Relaxed surfaces of Ti2GaB2 (P-6m2)

Miller indices refer to the conventional cell with roughly a = 3.0 Å, c = 7.3 Å. A slab's termination, or an adsorbate's site, needn't be the most stable one. Unless it was free, the lattice is the bulk crystal's, which may come from another functional.

A (0001) slab (4 B, 2 Ga and 4 Ti atoms), relaxed in r2SCAN with the first 4 atoms held:
10
Lattice="3.0165 0 0 -1.5082 2.6124 0 0 0 27.522" pbc="T T F"
Ga 0 0 12.661
Ti 0 1.742 14.861
B 0 0 16.417
B 1.508 0.871 16.417
Ti 0 1.742 7.372
B 0 0 8.908
B 1.508 0.871 8.926
Ti 0 1.742 10.468
Ti 0 1.742 17.977
Ga 0 0 20.13

A (10-12) slab (12 B, 6 Ga and 12 Ti atoms), relaxed in r2SCAN with the first 10 atoms held:
30
Lattice="3.0165 0 0 0 9.1491 0 0 0 26.1373" pbc="T T F"
B 0 8.254 11.639
Ti 1.508 0.879 11.813
Ti 0 5.982 12.18
Ga 0 3.182 12.354
B 1.508 7.756 12.354
B 1.508 6.762 13.784
Ti 0 8.537 13.957
Ti 1.508 4.49 14.324
Ga 1.508 1.69 14.498
B 0 6.265 14.498
B 0 2.211 7.438
Ti 1.508 3.816 7.502
B 1.508 1.587 7.967
Ti 0 8.976 7.983
Ga 0 6.059 8.128
B 1.508 0.645 9.505
Ti 0 2.383 9.681
Ti 1.508 7.511 9.993
B 0 0.121 10.213
Ga 1.508 4.683 10.205
B 0 5.252 15.933
Ti 1.508 7.03 16.095
Ti 0 2.987 16.456
Ga 0 0.216 16.673
B 1.508 4.758 16.663
B 1.508 3.784 18.149
Ti 0 5.575 18.209
Ti 1.508 1.603 18.67
B 0 3.229 18.724
Ga 1.508 7.988 18.687

A (10-13) slab (12 B, 6 Ga and 12 Ti atoms), relaxed in r2SCAN with the first 10 atoms held:
30
Lattice="3.0165 0 0 1.5082 10.8549 0 0 0 24.6413" pbc="T T F"
Ga 1.508 7.083 10.965
B 3.016 1.341 11.266
Ti 1.508 9.862 11.348
Ti 1.508 3.046 11.787
B 1.508 0.712 11.869
Ga 3.016 5.197 12.773
B 3.016 10.31 13.074
Ti 3.016 7.976 13.155
Ti 3.016 1.16 13.595
B 1.508 9.681 13.676
B 3.016 5.181 7.731
Ti 3.016 2.75 7.838
Ga 1.508 10.484 7.792
B 1.508 4.482 8.136
Ti 1.508 6.746 8.104
Ga 3.016 8.75 9.243
Ti 1.508 0.951 9.536
B 1.508 3.277 9.482
Ti 3.016 4.951 9.983
B 3.016 2.631 10.079
Ga 1.508 3.322 14.6
Ti 1.508 6.071 14.929
B 1.508 8.4 14.875
Ti 3.016 10.105 15.435
B 3.016 7.758 15.475
Ga 3.016 1.53 16.321
B 3.016 6.494 16.718
Ti 3.016 4.258 16.823
Ti 1.508 8.208 17.136
B 1.508 5.851 17.196
